Relaxed structures from a DFT study of interstitial Fe at the perfect screw dislocation in Si (Fd-3m)

They can include metastable forms and reference structures, such as a clean host or a free molecule. Learned potentials proposed many of the starting structures, and made any amorphous part.

The defect in the dipole's cell (FeSi576, charge +1, net moment 3 μB), relaxed in r2SCAN:
577
Lattice="20.3435 -18.8596 1.9249 19.8426 18.8596 -1.9245 0 0 15.3992" pbc="T T T"
Si 28.887 9.814 -0.955
Si 13.284 8.967 -0.689
Si 26.653 9.076 -0.731
Si 13.279 6.611 -0.625
Si 15.503 9.774 -0.552
Si 24.411 13.009 -0.574
Si 17.761 5.878 -0.459
Si 24.434 5.926 -0.527
Si 19.971 9.041 -0.491
Si 22.193 9.846 -0.533
Si 15.503 12.132 -0.52
Si 22.188 12.204 -0.483
Si 19.979 6.685 -0.448
Si 17.722 12.934 -0.444
Si 17.79 3.524 -0.319
Si 17.702 15.289 -0.314
Si 19.913 16.104 -0.291
Si 13.57 -0.451 0.049
Si 15.735 0.365 -0.028
Si 39.066 0.385 0.009
Si 19.854 18.455 -0.045
Si 5.598 0.44 0.08
Si 28.782 0.531 0.292
Si 24.643 -3.504 0.397
Si 13.505 -2.81 0.359
Si 5.488 2.785 0.358
Si 34.514 3.44 0.392
Si 26.865 -2.697 0.54
Si 11.319 -3.699 0.642
Si 32.309 2.544 0.579
Si 7.72 3.509 0.608
Fe 32.278 4.971 0.584
Si 11.306 -6.018 0.716
Si 7.712 5.884 0.703
Si 29.143 -6.671 0.839
Si 29.99 6.696 0.835
Si 30.025 9.05 0.927
Si 9.055 -6.685 1.043
Si 9.926 9.017 0.971
Si 9.926 6.653 1.05
Si 31.358 -5.902 1.185
Si 27.737 3.684 1.25
Si 27.751 5.999 1.179
Si 12.161 9.761 1.192
Si 25.543 9.851 1.242
Si 31.349 -3.527 1.281
Si 12.204 2.679 1.35
Si 14.409 5.846 1.347
Si 25.544 12.215 1.302
Si 6.763 -2.665 1.378
Si 16.631 6.647 1.44
Si 23.319 6.709 1.408
Si 16.625 9.004 1.39
Si 23.315 9.066 1.375
Si 18.845 9.808 1.433
Si 14.378 12.915 1.39
Si 4.545 -3.487 1.5
Si 33.581 -2.802 1.525
Si 25.555 2.791 1.535
Si 14.425 3.488 1.493
Si 21.101 5.904 1.484
Si 18.838 12.163 1.475
Si 21.056 12.968 1.465
Si 10.286 -0.549 1.602
Si 18.914 2.737 1.639
Si 21.125 3.548 1.618
Si 21.029 15.322 1.605
Si 33.476 -0.453 1.814
Si 25.497 0.432 1.842
Si 23.331 -0.383 1.919
Si 2.2 0.416 1.907
Si 12.405 0.355 1.883
Si 18.988 0.387 1.905
Si 35.702 0.364 1.905
Si 16.781 -0.429 1.955
Si 6.677 -0.339 2.028
Si 19.162 -16.124 2.181
Si 21.373 -15.306 2.202
Si 21.276 -3.54 2.209
Si 16.833 -2.782 2.186
Si 21.352 -12.952 2.333
Si 19.087 -6.7 2.338
Si 21.307 -5.895 2.349
Si 14.62 -3.585 2.29
Si 23.487 -2.725 2.256
Si 35.658 2.709 2.274
Si 4.364 3.574 2.285
Si 16.917 -12.218 2.372
Si 23.57 -12.147 2.408
Si 16.874 -9.857 2.423
Si 23.567 -9.79 2.44
Si 19.101 -9.058 2.381
Si 14.635 -5.939 2.42
Si 14.683 -13 2.461
Si 25.79 -6.628 2.514
Si 10.154 -2.772 2.511
Si 12.413 -9.075 2.619
Si 25.787 -8.983 2.578
Si 12.418 -6.729 2.629
Si 28.038 -3.496 2.584
Si 31.152 3.444 2.567
Si 28.027 -5.864 2.703
Si 8.814 2.868 2.655
Si 31.158 5.858 2.689
Si 28.802 0.56 2.814
Si 8.711 0.562 2.932
Si 28.888 9.835 2.905
Si 7.934 -5.867 3.035
Si 11.059 5.851 3.043
Si 32.508 -6.747 3.108
Si 28.89 2.869 3.086
Si 26.659 9.076 3.146
Si 7.947 -3.498 3.154
Si 30.246 -2.772 3.227
Si 11.062 3.484 3.183
Si 13.283 6.636 3.231
Si 26.655 6.719 3.163
Si 13.277 8.999 3.167
Si 24.433 5.932 3.331
Si 15.503 9.784 3.298
Si 22.19 9.839 3.314
Si 15.496 12.141 3.329
Si 24.408 12.999 3.265
Si 34.712 -3.587 3.446
Si 17.755 5.87 3.388
Si 19.974 6.678 3.398
Si 19.969 9.035 3.356
Si 22.186 12.196 3.364
Si 17.715 12.943 3.407
Si 36.924 -2.783 3.549
Si 3.395 -2.719 3.483
Si 15.563 2.7 3.475
Si 17.779 3.514 3.526
Si 24.45 3.578 3.459
Si 17.693 15.299 3.54
Si 22.24 2.767 3.565
Si 19.905 16.108 3.564
Si 26.765 -0.341 3.714
Si 3.243 -0.379 3.821
Si 36.876 -0.429 3.783
Si 15.606 0.357 3.83
Si 22.289 0.417 3.832
Si 39.084 0.384 3.834
Si 19.833 18.457 3.83
Si 13.38 -0.457 3.931
Si 20.099 -0.402 3.859
Si 5.408 0.436 3.899
Si 32.495 0.356 3.862
Si 22.498 -16.094 4.101
Si 18.036 -15.346 4.14
Si 17.951 -3.568 4.126
Si 20.162 -2.753 4.105
Si 30.377 -0.549 4.14
Si 24.635 -3.487 4.243
Si 13.491 -2.802 4.209
Si 5.475 2.794 4.21
Si 18.016 -12.992 4.287
Si 24.69 -12.932 4.335
Si 20.235 -12.178 4.267
Si 20.223 -9.821 4.309
Si 15.756 -6.723 4.332
Si 22.439 -6.657 4.299
Si 17.975 -5.923 4.257
Si 34.523 3.483 4.259
Si 15.76 -9.08 4.366
Si 22.446 -9.016 4.351
Si 24.661 -5.849 4.395
Si 26.855 -2.666 4.361
Si 32.307 2.679 4.41
Si 13.552 -12.219 4.454
Si 26.912 -12.15 4.507
Si 13.535 -9.867 4.496
Si 26.911 -9.795 4.519
Si 11.259 -3.522 4.458
Si 7.659 3.685 4.495
Si 11.265 -5.897 4.556
Si 7.671 6.004 4.569
Si 29.147 -6.686 4.693
Si 30.008 6.649 4.699
Si 29.14 -9.044 4.766
Si 9.93 9.026 4.822
Si 30.021 9.016 4.761
Si 9.05 -6.662 4.904
Si 9.923 6.668 4.896
Si 31.399 -6.022 5.018
Si 27.793 5.881 5.039
Si 31.411 -3.703 5.093
Si 27.805 3.509 5.139
Si 12.158 9.777 5.069
Si 25.529 9.874 5.09
Si 6.773 -2.697 5.199
Si 12.214 2.65 5.228
Si 14.408 5.834 5.194
Si 16.625 9.002 5.237
Si 23.31 9.068 5.226
Si 25.53 12.227 5.155
Si 4.552 -3.504 5.338
Si 14.434 3.471 5.347
Si 21.094 5.908 5.333
Si 16.63 6.643 5.29
Si 23.311 6.711 5.259
Si 18.848 9.807 5.281
Si 18.842 12.165 5.321
Si 14.381 12.914 5.252
Si 21.062 12.972 5.312
Si 33.595 -2.814 5.377
Si 25.574 2.785 5.384
Si 21.04 15.328 5.45
Si 8.692 0.532 5.452
Si 18.905 2.738 5.486
Si 21.115 3.553 5.465
Si 33.666 -0.457 5.691
Si 6.573 -0.373 5.732
Si 18.967 0.386 5.731
Si 25.685 0.441 5.66
Si 16.778 -0.433 5.758
Si 23.46 -0.374 5.76
Si 2.198 0.414 5.805
Si 35.83 0.36 5.768
Si 12.302 0.325 5.877
Si 19.169 -16.127 6.027
Si 21.38 -15.315 6.047
Si 16.825 -2.784 6.026
Si 14.615 -3.593 6.134
Si 21.288 -3.53 6.063
Si 23.504 -2.716 6.115
Si 35.682 2.699 6.112
Si 4.36 3.573 6.14
Si 21.358 -12.959 6.182
Si 16.885 -12.209 6.228
Si 19.102 -9.049 6.234
Si 19.094 -6.693 6.192
Si 21.314 -5.886 6.201
Si 14.667 -13.025 6.333
Si 23.576 -12.154 6.258
Si 16.879 -9.853 6.277
Si 23.567 -9.798 6.289
Si 14.632 -5.947 6.261
Si 12.407 -9.086 6.447
Si 25.794 -9.015 6.421
Si 12.409 -6.728 6.432
Si 25.786 -6.653 6.358
Si 28.007 -3.502 6.406
Si 8.823 2.754 6.362
Si 31.121 3.478 6.447
Si 28.01 -5.868 6.545
Si 10.164 -2.882 6.505
Si 31.141 5.845 6.553
Si 30.358 -0.581 6.661
Si 28.889 9.812 6.745
Si 10.268 -0.577 6.782
Si 7.916 -5.861 6.896
Si 30.255 -2.887 6.933
Si 11.042 5.846 6.886
Si 32.502 -6.727 7.005
Si 7.917 -3.496 7.034
Si 11.03 3.479 7.005
Si 26.647 6.727 6.964
Si 13.284 8.966 7.01
Si 26.654 9.075 6.968
Si 28.913 2.753 7.082
Si 13.279 6.611 7.075
Si 15.504 9.772 7.147
Si 24.411 13.009 7.126
Si 17.761 5.878 7.24
Si 24.433 5.926 7.171
Si 19.972 9.041 7.208
Si 22.193 9.846 7.167
Si 15.504 12.13 7.178
Si 22.188 12.204 7.217
Si 34.709 -3.591 7.303
Si 3.415 -2.721 7.324
Si 15.581 2.707 7.334
Si 24.448 3.572 7.303
Si 19.979 6.685 7.251
Si 17.722 12.934 7.256
Si 36.919 -2.784 7.412
Si 22.235 2.767 7.405
Si 17.791 3.524 7.382
Si 17.702 15.289 7.386
Si 19.913 16.104 7.408
Si 32.394 0.319 7.561
Si 22.286 0.414 7.635
Si 13.57 -0.451 7.749
Si 3.373 -0.377 7.679
Si 20.079 -0.402 7.685
Si 26.661 -0.374 7.707
Si 36.875 -0.435 7.682
Si 15.735 0.365 7.672
Si 39.064 0.386 7.709
Si 19.854 18.455 7.654
Si 5.598 0.44 7.78
Si 22.492 -16.092 7.961
Si 18.047 -15.339 7.985
Si 17.943 -3.563 7.973
Si 20.154 -2.752 7.95
Si 28.78 0.529 7.986
Si 18.018 -12.985 8.124
Si 20.235 -12.178 8.112
Si 22.438 -6.663 8.149
Si 17.967 -5.919 8.106
Si 24.643 -3.505 8.096
Si 13.505 -2.811 8.059
Si 5.488 2.784 8.058
Si 34.527 3.47 8.09
Si 24.692 -12.931 8.195
Si 20.225 -9.823 8.156
Si 15.754 -9.079 8.216
Si 22.446 -9.019 8.198
Si 15.748 -6.722 8.183
Si 24.66 -5.863 8.242
Si 26.864 -2.697 8.238
Si 32.312 2.641 8.219
Si 13.527 -12.228 8.289
Si 13.527 -9.864 8.348
Si 11.32 -3.701 8.343
Si 7.719 3.509 8.308
Si 26.907 -12.129 8.405
Si 26.909 -9.779 8.397
Si 11.307 -6.02 8.418
Si 7.711 5.883 8.403
Si 29.144 -6.671 8.538
Si 30.01 6.671 8.536
Si 29.144 -9.035 8.617
Si 30.024 9.029 8.62
Si 9.056 -6.687 8.742
Si 9.926 6.653 8.75
Si 9.925 9.016 8.67
Si 31.359 -5.904 8.884
Si 27.749 3.683 8.949
Si 27.761 6.002 8.872
Si 12.161 9.76 8.891
Si 25.544 9.85 8.941
Si 31.352 -3.529 8.978
Si 12.204 2.679 9.05
Si 14.409 5.846 9.047
Si 25.544 12.214 9.002
Si 6.763 -2.665 9.079
Si 16.631 6.647 9.14
Si 23.319 6.708 9.106
Si 16.625 9.003 9.09
Si 23.316 9.065 9.074
Si 18.846 9.807 9.133
Si 14.38 12.908 9.091
Si 4.545 -3.487 9.2
Si 33.582 -2.803 9.229
Si 25.564 2.792 9.233
Si 14.425 3.488 9.193
Si 21.101 5.904 9.183
Si 18.838 12.163 9.175
Si 21.056 12.968 9.165
Si 10.286 -0.549 9.303
Si 18.915 2.737 9.34
Si 21.127 3.548 9.319
Si 21.029 15.321 9.305
Si 33.474 -0.457 9.508
Si 25.496 0.434 9.541
Si 23.332 -0.382 9.618
Si 2.2 0.416 9.606
Si 12.405 0.355 9.583
Si 18.988 0.387 9.605
Si 35.7 0.358 9.608
Si 16.781 -0.43 9.655
Si 6.677 -0.34 9.728
Si 19.163 -16.123 9.88
Si 21.373 -15.306 9.901
Si 21.277 -3.539 9.909
Si 16.832 -2.783 9.886
Si 21.352 -12.951 10.031
Si 19.089 -6.699 10.038
Si 21.307 -5.893 10.048
Si 14.62 -3.587 9.989
Si 23.487 -2.724 9.955
Si 35.664 2.701 9.959
Si 4.363 3.574 9.985
Si 16.886 -12.218 10.071
Si 23.569 -12.148 10.107
Si 16.879 -9.861 10.122
Si 23.567 -9.79 10.14
Si 19.1 -9.055 10.08
Si 14.633 -5.942 10.119
Si 14.664 -13.027 10.161
Si 25.79 -6.628 10.213
Si 10.155 -2.774 10.21
Si 12.415 -9.089 10.32
Si 25.786 -8.983 10.277
Si 12.418 -6.741 10.329
Si 28.037 -3.497 10.282
Si 31.154 3.472 10.268
Si 28.027 -5.865 10.402
Si 8.814 2.868 10.355
Si 31.162 5.836 10.371
Si 28.797 0.557 10.505
Si 8.711 0.562 10.631
Si 28.891 9.828 10.598
Si 7.934 -5.87 10.734
Si 11.059 5.85 10.743
Si 32.508 -6.749 10.807
Si 28.906 2.861 10.787
Si 26.661 9.073 10.846
Si 7.947 -3.5 10.854
Si 30.246 -2.776 10.922
Si 11.062 3.484 10.883
Si 13.283 6.636 10.931
Si 26.653 6.716 10.854
Si 13.277 8.998 10.867
Si 24.432 5.93 11.029
Si 15.503 9.781 10.999
Si 22.191 9.838 11.014
Si 15.497 12.138 11.029
Si 24.408 12.999 10.965
Si 34.715 -3.597 11.141
Si 17.756 5.87 11.088
Si 19.975 6.678 11.098
Si 19.969 9.034 11.056
Si 22.187 12.196 11.063
Si 17.716 12.941 11.107
Si 3.395 -2.719 11.182
Si 15.564 2.699 11.175
Si 17.779 3.514 11.226
Si 24.458 3.576 11.159
Si 17.694 15.297 11.239
Si 36.925 -2.786 11.251
Si 22.246 2.767 11.266
Si 19.906 16.107 11.263
Si 26.765 -0.344 11.412
Si 3.243 -0.379 11.521
Si 36.877 -0.432 11.481
Si 15.606 0.357 11.529
Si 22.29 0.417 11.532
Si 39.084 0.383 11.533
Si 19.834 18.457 11.529
Si 13.381 -0.458 11.63
Si 20.1 -0.402 11.559
Si 5.408 0.436 11.599
Si 32.493 0.36 11.557
Si 22.497 -16.095 11.801
Si 18.037 -15.345 11.838
Si 17.952 -3.568 11.826
Si 20.163 -2.753 11.804
Si 30.376 -0.553 11.826
Si 24.634 -3.488 11.942
Si 13.491 -2.803 11.908
Si 5.475 2.794 11.91
Si 34.528 3.488 11.942
Si 18.014 -12.989 11.972
Si 24.689 -12.932 12.035
Si 20.233 -12.179 11.965
Si 20.223 -9.822 12.007
Si 22.445 -9.017 12.05
Si 15.757 -6.724 12.031
Si 22.438 -6.658 11.998
Si 17.975 -5.923 11.956
Si 13.544 -12.239 12.13
Si 15.76 -9.081 12.062
Si 24.661 -5.851 12.094
Si 26.853 -2.669 12.059
Si 32.311 2.69 12.11
Si 26.912 -12.15 12.206
Si 13.542 -9.887 12.198
Si 26.911 -9.795 12.219
Si 11.259 -3.526 12.157
Si 7.659 3.685 12.195
Si 11.266 -5.901 12.253
Si 7.671 6.004 12.269
Si 29.981 6.652 12.323
Si 29.146 -6.686 12.392
Si 29.14 -9.044 12.466
Si 9.93 9.026 12.522
Si 30.021 9.018 12.465
Si 9.052 -6.667 12.602
Si 9.923 6.668 12.595
Si 31.398 -6.024 12.718
Si 27.783 5.875 12.736
Si 31.408 -3.705 12.79
Si 27.818 3.502 12.835
Si 12.158 9.777 12.769
Si 25.529 9.873 12.789
Si 6.773 -2.697 12.898
Si 12.214 2.65 12.927
Si 14.408 5.833 12.894
Si 16.626 9.001 12.938
Si 23.311 9.067 12.925
Si 25.53 12.227 12.855
Si 4.552 -3.504 13.037
Si 14.433 3.471 13.046
Si 21.095 5.907 13.033
Si 16.63 6.642 12.99
Si 23.313 6.71 12.958
Si 18.848 9.806 12.981
Si 18.842 12.164 13.021
Si 14.381 12.913 12.952
Si 21.063 12.972 13.012
Si 33.597 -2.826 13.07
Si 25.583 2.783 13.087
Si 21.04 15.328 13.15
Si 8.692 0.532 13.152
Si 18.905 2.737 13.185
Si 21.117 3.553 13.164
Si 33.675 -0.468 13.367
Si 6.574 -0.373 13.432
Si 18.967 0.386 13.43
Si 25.687 0.439 13.359
Si 16.778 -0.434 13.458
Si 23.461 -0.374 13.46
Si 2.198 0.414 13.505
Si 35.833 0.36 13.467
Si 12.302 0.324 13.576
Si 19.167 -16.128 13.724
Si 21.379 -15.315 13.748
Si 16.825 -2.784 13.726
Si 14.614 -3.593 13.834
Si 21.289 -3.529 13.763
Si 23.505 -2.716 13.814
Si 35.674 2.703 13.798
Si 4.36 3.573 13.84
Si 21.357 -12.959 13.879
Si 16.892 -12.208 13.92
Si 19.103 -9.048 13.932
Si 19.094 -6.692 13.891
Si 21.314 -5.886 13.9
Si 14.675 -13.02 14.011
Si 23.576 -12.155 13.957
Si 16.881 -9.851 13.973
Si 23.566 -9.799 13.989
Si 14.632 -5.948 13.959
Si 12.41 -9.09 14.141
Si 25.793 -9.017 14.121
Si 12.408 -6.731 14.131
Si 25.784 -6.655 14.057
Si 28.002 -3.506 14.104
Si 8.823 2.755 14.061
Si 28.009 -5.871 14.245
Si 10.164 -2.882 14.203
Si 31.137 3.483 14.179
Si 31.1 5.925 14.203
Si 30.333 -0.591 14.341
Si 10.268 -0.577 14.48
Si 7.917 -5.862 14.593
Si 30.25 -2.897 14.632
Si 11.042 5.847 14.586
Si 32.502 -6.727 14.706
Si 7.917 -3.497 14.733
Si 11.03 3.479 14.705
Si 26.648 6.728 14.664
Si 28.917 2.76 14.796
Si 34.71 -3.592 15.001
Si 3.415 -2.721 15.024
Si 15.58 2.707 15.033
Si 24.448 3.571 15.001
Si 36.92 -2.784 15.111
Si 22.235 2.767 15.104
Si 32.384 0.253 15.233
Si 22.286 0.414 15.335
Si 3.374 -0.377 15.379
Si 20.079 -0.402 15.385
Si 26.662 -0.372 15.407
Si 36.877 -0.434 15.381
Si 20.154 -2.752 15.65
Si 22.492 -16.093 15.661
Si 18.044 -15.343 15.686
Si 17.943 -3.562 15.672
Si 18.023 -12.99 15.812
Si 20.239 -12.177 15.812
Si 22.438 -6.662 15.848
Si 17.968 -5.918 15.805
Si 24.692 -12.93 15.895
Si 20.226 -9.822 15.854
Si 15.757 -9.076 15.912
Si 22.447 -9.019 15.898
Si 15.748 -6.719 15.883
Si 24.661 -5.863 15.942
Si 13.534 -12.21 15.956
Si 26.907 -12.129 16.105
Si 13.528 -9.849 16.052
Si 26.909 -9.778 16.096
Si 29.144 -9.035 16.317
